Relaxed surfaces of Ba6CaZrB6O18 (R-3)

Miller indices refer to the conventional cell with roughly a = 12.7 Å, c = 9.6 Å. A slab's termination, or an adsorbate's site, needn't be the most stable one. Unless it was free, the lattice is the bulk crystal's, which may come from another functional.

A (11-20) slab (12 B, 12 Ba, 2 Ca, 36 O and 2 Zr atoms), relaxed in r2SCAN+rVV10:
64
Lattice="8.0282 0 0 3.7795 8.7603 0 0 0 28.6497" pbc="T T F"
O 11.009 7.143 7.946
Ba 6.852 1.003 8.09
Ba 4.252 4.853 8.732
B 10.34 7.058 9.118
O 0.95 1.163 9.266
O 3.326 0.727 9.476
B 2.247 1.547 9.469
O 6.104 3.101 9.501
O 9.919 5.8 9.584
O 2.486 2.939 9.777
O 10.019 8.156 9.894
O 4.906 6.642 10.484
B 6.984 3.108 10.557
Ba 7.485 7.146 10.596
O 7.795 4.232 10.782
Zr 9.813 4.386 11.063
Ca 0.114 0.015 11.191
O 7.017 2.107 11.499
O 3.891 4.742 11.486
B 4.821 5.8 11.572
Ba 4.397 1.888 11.672
O 1.946 0.797 12.393
O 9.303 5.924 12.446
O 5.637 5.923 12.658
B 9.622 7.263 12.739
O 1.87 3.154 12.76
O 8.597 8.169 12.86
O 10.932 7.594 12.968
B 1.531 1.849 13.172
Ba 7.349 3.997 13.629
Ba 3.412 5.184 14.246
O 0.85 1.676 14.348
O 5.054 2.704 14.302
Ba 6.271 7.956 14.404
Ba 6.583 0.383 15.02
B 4.373 2.531 15.478
O 6.779 5.547 15.681
O 9.114 4.971 15.79
O 4.034 1.226 15.89
B 8.089 5.878 15.911
O 4.046 7.218 15.992
O 8.408 7.216 16.203
O 3.958 3.583 16.257
Ba 1.507 2.492 16.977
B 4.862 7.34 17.077
O 6.915 2.273 17.15
O 5.792 8.398 17.163
Ca 5.789 4.365 17.459
Zr 7.899 8.755 17.586
O 6.137 0.148 17.868
B 6.948 1.272 18.092
Ba 10.226 5.995 18.054
O 4.777 6.498 18.166
O 7.693 4.985 18.756
O 3.418 1.441 18.873
O 7.828 1.279 19.149
O 7.793 7.34 19.066
B 3.657 2.833 19.18
O 2.578 3.653 19.173
O 4.954 3.218 19.384
B 7.372 6.083 19.531
Ba 5.432 8.287 19.918
Ba 7.08 3.377 20.559
O 6.702 5.998 20.704

A (10-11) slab (12 B, 12 Ba, 2 Ca, 36 O and 2 Zr atoms), relaxed in r2SCAN+rVV10 with the first 23 atoms held:
64
Lattice="8.0282 0 0 -2.1244 7.7421 0 0 0 29.5748" pbc="T T F"
Ba 1.527 7.23 12.127
O 3.373 5.069 12.342
O -0.22 4.907 12.475
O 6.151 0.559 12.641
Ba 5.573 3.112 12.835
O 3.238 1.794 13.507
B 3.689 5.564 13.627
O 0.902 2.194 13.939
Ca 0 0 13.979
O 5.002 5.548 14.019
B 2.215 2.178 14.332
O 2.666 5.948 14.451
Ba 0.331 4.63 15.123
O -0.247 7.183 15.318
O 6.124 2.835 15.483
O 2.53 2.673 15.616
Ba 4.377 0.512 15.832
O 6.992 0.651 16.012
B 7.004 2.015 16.138
Ba 4.444 4.795 16.471
B -0.61 7.095 16.636
O -0.124 2.59 17.063
O -1.251 6.007 17.166
Ba 2.403 7.162 8.005
O 4.473 1.872 8.209
O 0.201 5.708 8.306
O 4.607 5.665 8.474
Ba 6.349 3.565 8.608
O 0.826 3.45 8.916
B 0.969 4.788 8.989
Ba -1.511 7.546 9.328
B 3.791 1.992 9.392
O 2.982 0.985 9.864
O 1.946 5.331 9.869
O 4.012 3.141 10.187
Zr 3.99 5.245 10.303
O 3.888 7.369 10.454
O 7.109 1.722 10.751
O 6.029 5.131 10.884
B 6.456 0.653 11.308
Ba 1.462 2.935 11.461
B -1.1 5.706 11.805
O -1.095 7.082 11.889
O 1.917 0.393 17.506
Zr 1.877 2.489 17.591
O 1.866 4.58 17.653
O 2.975 6.698 17.89
O 3.863 2.448 18.123
B 2.283 5.662 18.451
Ba 7.36 0.222 18.695
B 4.805 2.941 19.068
O 4.747 4.271 19.397
O 5.733 2.06 19.518
Ba -0.559 4.34 19.476
O 1.238 2.158 19.568
O 1.92 5.661 19.762
Ba 3.447 0.388 19.982
O -1.205 6.794 20.797
B 1.622 2.701 20.859
Ca 3.243 4.598 21.215
O 2.892 2.401 21.286
O 0.892 3.651 21.436
B 5.784 6.524 21.466
O 4.67 6.26 21.978

A (02-21) slab (18 B, 18 Ba, 3 Ca, 54 O and 3 Zr atoms), relaxed in r2SCAN+rVV10 with the first 38 atoms held:
96
Lattice="9.7363 0 0 -1.3648 9.6401 0 0 0 30.0733" pbc="T T F"
O 6.076 1.486 12.379
O 0.85 3.544 12.368
B -0.404 3.048 12.606
O -0.671 7.424 12.684
O 6.08 9.204 12.736
B 1.71 9.084 13.073
Ca 0 0 13.17
B 6.662 0.556 13.266
O 2.292 0.436 13.603
O 9.042 2.216 13.656
B 8.775 6.592 13.733
O 7.522 6.096 13.971
O 2.295 8.155 13.961
Ba 6.675 3.488 14.318
Ba 5.143 7.358 14.351
O 3.768 3.214 14.535
O 0.106 6.152 14.547
O 6.346 0.631 14.596
O 2.884 5.432 14.661
B 3.887 4.496 14.997
Ba 0.986 3.4 15.289
O 8.261 8.924 15.429
Zr 1.752 6.934 15.561
O 4.979 4.944 15.694
Ba 3.883 0.827 15.834
B -0.384 9.371 16.125
O 8.258 3.597 16.527
O 0.619 8.435 16.462
O 1.1 1.014 16.588
O 3.397 7.716 16.576
Ba 7.929 0.74 16.805
Ba 8.096 6.509 16.772
O 1.208 5.713 17.162
O 5.718 7.771 17.152
B 4.464 7.276 17.39
O 5.562 2.011 17.467
O 2.576 3.791 17.52
B 7.943 3.672 17.857
O 1.264 5.161 8.107
O 4.79 3.473 8.269
Ca 3.441 5.297 8.449
B 5.898 4.351 8.644
O 5.657 5.665 8.647
O 2.831 2.188 8.968
B 4.156 2.416 9.004
B 1.145 6.192 8.99
O 7.063 3.788 9.109
O 2.198 7.119 9.135
Ba 0.25 3.316 9.513
Ba 0.518 9.046 9.578
O 4.987 1.703 9.858
O 0.097 6.254 9.882
O 7.849 1.164 10.023
O 7.504 8.659 9.972
B 8.911 0.318 10.342
Ba 4.549 8.761 10.461
O 3.379 4.688 10.694
Zr 6.674 2.62 10.776
O 0.285 0.888 10.943
Ba 7.431 6.246 10.888
B 4.507 5.135 11.337
O 5.512 4.192 11.611
O 2.052 9.026 11.744
O 8.281 3.493 11.775
O 4.648 6.433 11.759
Ba 3.214 2.297 11.988
Ba 1.709 6.19 12.062
Ca 4.862 4.216 17.955
B 1.794 4.784 18.055
O 7.154 4.69 18.361
O 4.178 6.42 18.418
B 5.252 1.183 18.508
O 3.987 0.695 18.719
O 8.544 2.785 18.766
Ba 1.564 1.915 19.025
Ba 1.778 7.754 19.031
O 6.295 0.705 19.31
O 1.466 4.853 19.394
O 9.133 0.048 19.542
O 8.656 7.455 19.593
B -0.926 8.798 19.897
Ba 5.78 7.679 20.14
O 4.626 3.438 20.218
O 0.216 9.328 20.418
Zr 7.838 1.4 20.537
Ba 8.59 4.976 20.492
B 5.757 3.916 20.832
O 6.805 3.06 21.141
O 3.299 7.714 21.083
O 5.876 5.245 21.181
Ba 3.23 5.274 21.397
Ba 4.52 0.524 21.48
O -0.1 2.393 21.561
O 7.172 0.195 21.812
B 1.076 2.347 22.036
O 2.276 2.453 22.365

A (3-2-12) slab (24 B, 24 Ba, 4 Ca, 72 O and 4 Zr atoms), relaxed in r2SCAN+rVV10:
128
Lattice="9.7363 0 0 -3.5034 14.6695 0 0 0 28.283" pbc="T T F"
O -1.111 6.135 8.04
O 6.254 12.767 8.179
O 6.265 1.583 8.534
O 6.737 8.827 8.51
O 5.495 4.5 8.594
Ba 1.379 6.392 8.777
B 6.901 0.567 8.875
B 5.502 12.075 8.901
O 2.489 0.403 8.952
Ba 3.741 2.82 9.013
O 1.145 3.704 9.077
O -0.108 8.633 9.129
Ba 7.928 4.009 9.228
Zr 7.876 7.436 9.257
O 2.214 9.218 9.253
Ca 0.367 0.087 9.409
O 4.032 14.257 9.375
B 5.195 5.498 9.456
Ba -1.676 10.784 9.501
B 0.945 9.288 9.743
O 4.935 11.325 9.744
O 3.897 5.794 9.828
O -0.002 13.042 9.821
B -0.25 14.384 9.838
Ba 2.293 11.849 9.863
O 6.25 6.241 10.041
B 0.951 2.903 10.143
Ba 4.627 8.459 10.086
O -0.147 2.088 10.324
O -0.662 6.163 10.772
O 0.626 10.188 10.761
O 3.818 0.464 10.922
O 1.938 2.888 11.168
O 7.37 8.694 11.163
O 1.434 7.115 11.424
O -2.877 13.713 11.385
B 0.35 6.304 11.707
O 4.764 2.926 11.86
O 7.096 3.399 11.95
Ba 6.525 0.683 11.962
B -1.729 9.352 12.193
O 3.702 9.702 12.299
O 2.568 12.69 12.339
Zr 3.14 1.782 12.414
O -2.023 10.698 12.396
B -3.11 14.573 12.441
B 5.85 3.622 12.461
Ba 3.169 5.456 12.473
Ba 5.332 11.844 12.559
Ba -0.423 12.784 12.551
Ca 1.369 9.087 12.705
Ba 7.231 6.411 12.765
O 0.316 5.559 12.87
O 8.901 0.024 13.024
O 1.493 0.589 12.977
O 4.688 7.617 12.998
Ba -0.262 2.949 13.077
O -0.906 8.672 13.065
B 4.421 8.937 13.183
O 5.569 4.467 13.492
B 2.406 11.993 13.514
O 4.222 0.544 13.755
O 1.291 11.257 13.802
O 2.622 3.063 13.97
O 4.976 9.607 14.313
O 6.307 1.414 14.481
O 3.375 12.126 14.528
B 5.191 0.677 14.769
O 2.029 8.203 14.791
B 3.176 3.733 15.1
O 8.504 3.998 15.218
Ba -1.876 9.721 15.206
O 2.91 5.054 15.285
O 6.104 12.081 15.306
O -1.303 12.646 15.259
O 7.281 7.111 15.413
Ba 0.366 6.259 15.518
Ca 6.229 3.583 15.578
Ba 2.266 0.826 15.724
Ba 4.517 14.556 15.732
Ba 4.428 7.214 15.81
B 1.748 9.049 15.822
B -2.532 12.767 15.842
O -0.116 1.973 15.887
Zr 4.457 10.888 15.869
O 1.526 14.65 15.944
O 3.896 2.968 15.984
B -0.409 3.318 16.09
O 0.502 9.271 16.333
Ba 1.072 11.987 16.321
O 2.833 9.745 16.423
B 7.248 6.367 16.576
O 6.163 5.555 16.859
O -2.765 13.626 16.898
O 0.227 3.976 17.12
O 5.659 9.783 17.115
O 3.78 12.206 17.361
O 6.972 2.482 17.522
O -1.477 6.507 17.511
O -1.992 10.582 17.959
B 6.647 9.767 18.14
Ba 2.97 4.211 18.197
O 1.348 6.43 18.242
Ba 5.305 0.822 18.42
B 4.344 12.955 18.445
O 2.663 1.345 18.539
B 6.653 3.382 18.54
O 3.701 6.876 18.455
O 4.096 14.297 18.462
Ba 9.274 1.887 18.782
B 2.403 7.172 18.827
Ca -2.506 12.583 18.874
O 0.063 13.082 18.908
O 5.383 3.452 19.03
Zr -0.278 5.234 19.026
Ba -0.33 8.661 19.055
O 7.705 4.037 19.154
O 6.453 8.966 19.206
Ba 3.857 9.851 19.27
O 5.109 12.267 19.331
B 2.095 0.595 19.382
B 0.697 12.104 19.408
Ba 6.218 6.278 19.506
O 2.103 8.171 19.689
O 1.333 11.088 19.749
O 0.86 3.843 19.773
O -2.159 14.572 20.104
O -1.028 6.535 20.243

A (11-20) slab (18 B, 18 Ba, 3 Ca, 54 O and 3 Zr atoms), relaxed in r2SCAN+rVV10 with the first 38 atoms held:
96
Lattice="8.0282 0 0 3.7795 8.7603 0 0 0 35.0335" pbc="T T F"
Ba 7.363 3.993 13.677
O 5.03 2.734 14.284
Ba 3.448 5.197 14.303
Ba 6.235 7.943 14.346
O 0.873 1.646 14.366
Ba 6.569 0.388 14.973
B 4.39 2.555 15.48
O 6.806 5.589 15.685
O 3.996 1.25 15.847
O 9.141 5.006 15.77
B 8.118 5.903 15.92
O 4 7.224 16.03
O 8.434 7.242 16.239
O 4.026 3.593 16.298
O 6.94 2.336 16.903
Ba 1.527 2.563 16.89
B 4.879 7.3 17.076
O 5.779 8.388 17.126
Zr 4.014 0 17.517
Ca 5.904 4.38 17.517
O 6.028 0.373 17.908
B 6.928 1.46 17.957
Ba 10.281 6.197 18.143
O 4.868 6.425 18.13
O 7.781 5.168 18.735
O 3.373 1.518 18.795
O 7.808 1.536 19.003
B 3.689 2.857 19.113
O 7.812 7.511 19.186
O 5.002 3.172 19.349
O 2.666 3.754 19.263
B 7.418 6.205 19.553
Ba 5.239 8.373 20.061
Ba 5.573 0.817 20.687
Ba 8.359 3.563 20.73
O 6.777 6.026 20.75
O 10.934 7.114 20.668
Ba 4.444 4.768 21.356
O 11.013 7.128 7.953
Ba 6.851 0.996 8.096
Ba 4.252 4.838 8.747
B 10.342 7.045 9.125
O 0.953 1.161 9.261
O 3.328 0.718 9.481
B 2.251 1.542 9.477
O 6.111 3.087 9.526
O 9.922 5.789 9.596
O 2.491 2.93 9.798
O 10.019 8.147 9.896
O 4.915 6.631 10.492
B 6.993 3.095 10.582
Ba 7.497 7.132 10.593
O 7.802 4.219 10.806
Zr 9.82 4.379 11.088
Ca 0.119 0.009 11.177
O 7.026 2.093 11.524
O 3.896 4.736 11.5
B 4.828 5.79 11.581
Ba 4.403 1.891 11.68
O 1.94 0.803 12.379
O 9.311 5.917 12.458
O 5.651 5.912 12.663
B 9.636 7.252 12.739
O 1.872 3.152 12.79
O 8.612 8.162 12.865
O 10.95 7.584 12.957
B 1.536 1.843 13.181
B 10.272 6.917 21.853
O 0.858 1.176 22.077
O 3.196 0.598 22.168
O 9.936 5.608 22.244
B 2.172 1.508 22.295
O 6.156 2.848 22.371
O 2.497 2.843 22.576
O 9.867 7.957 22.655
Ba 7.405 6.869 23.353
B 6.979 2.97 23.452
O 7.912 4.024 23.533
O 4.782 6.667 23.51
Zr 1.988 4.382 23.945
Ca 11.689 8.752 23.856
O 4.005 4.541 24.227
Ba 4.311 1.628 24.441
O 6.893 2.129 24.542
B 4.815 5.665 24.451
O 1.788 0.614 25.138
O 9.317 5.831 25.236
O 1.885 2.971 25.437
O 5.696 5.673 25.508
B 9.557 7.219 25.556
O 8.48 8.043 25.552
O 10.855 7.6 25.772
B 1.466 1.716 25.909
Ba 7.555 3.922 26.287
Ba 4.957 7.764 26.937
O 0.795 1.632 27.081
